Relaxed crystal structures

AgAlCl4 (Pc), relaxed in r2SCAN+rVV10:
{"group": "Pn", "cell": {"a": 7.754, "b": 6.517, "c": 6.193, "beta": 89.88}, "sites": [["Ag", "2a", 0.25, 0.3238, 0], ["Al", "2a", 0.005, 0.8332, -0.0043], ["Cl", "2a", 0.2349, 0.6999, 0.8613], ["Cl", "2a", 0.7801, 0.6553, 0.9148], ["Cl", "2a", -0.0197, 0.1361, 0.8624], ["Cl", "2a", 0.0267, 0.8419, 0.3412]]}

AgAlCl4 (Pmn21), relaxed in r2SCAN+rVV10:
{"group": "Pmn2_1", "cell": {"a": 7.803, "b": 6.183, "c": 6.175}, "sites": [["Ag", "2a", 0, 0.4214, 0.62], ["Al", "2a", 0, 0.8457, 0.0558], ["Cl", "4b", 0.2183, 0.69, 0.9062], ["Cl", "2a", 0, 0.1821, 0.9758], ["Cl", "2a", 0, 0.8106, 0.3996]]}

AgAlCl4 (Pmn21), relaxed in r2SCAN:
{"group": "Pmn2_1", "cell": {"a": 7.848, "b": 6.316, "c": 6.254}, "sites": [["Ag", "2a", 0, 0.4236, 0.62], ["Al", "2a", 0, 0.8385, 0.0464], ["Cl", "4b", 0.2176, 0.6827, 0.9017], ["Cl", "2a", 0, 0.1669, 0.9628], ["Cl", "2a", 0, 0.805, 0.3858]]}

NaAgAl2Cl8 (I-4), relaxed in r2SCAN+rVV10:
{"group": "I-4", "cell": {"a": 6.042, "c": 15.578}, "sites": [["Na", "2b", 0, 0, 0.5], ["Ag", "2d", 0, 0.5, 0.75], ["Al", "2a", 0, 0, 0], ["Al", "2c", 0, 0.5, 0.25], ["Cl", "8g", 0.2493, 0.1669, 0.0744], ["Cl", "8g", 0.7448, 0.3307, 0.1783]]}

KAgAl2Cl8 (I-4), relaxed in r2SCAN+rVV10:
{"group": "I-4", "cell": {"a": 6.279, "c": 15.101}, "sites": [["K", "2b", 0, 0, 0.5], ["Ag", "2d", 0, 0.5, 0.75], ["Al", "2a", 0, 0, 0], ["Al", "2c", 0, 0.5, 0.25], ["Cl", "8g", 0.2441, 0.1403, 0.081], ["Cl", "8g", 0.7465, 0.3438, 0.178]]}

AgAlCl4 (I-42m), relaxed in r2SCAN+rVV10:
{"group": "I-42m", "cell": {"a": 5.59, "c": 9.718}, "sites": [["Al", "2a", 0, 0, 0], ["Ag", "2b", 0, 0, 0.5], ["Cl", "8i", 0.2163, 0.2163, 0.1338]]}

NaAlBr4 (P212121), relaxed in r2SCAN+rVV10:
{"group": "P2_12_12_1", "cell": {"a": 10.785, "b": 10.268, "c": 6.481}, "sites": [["Na", "4a", 0.1015, 0.2283, 0.6825], ["Al", "4a", 0.0392, 0.4956, 0.2033], ["Br", "4a", 0.033, 0.5024, 0.5608], ["Br", "4a", 0.1519, 0.3152, 0.1046], ["Br", "4a", 0.3428, 0.0099, 0.9384], ["Br", "4a", 0.3669, 0.3179, 0.5731]]}
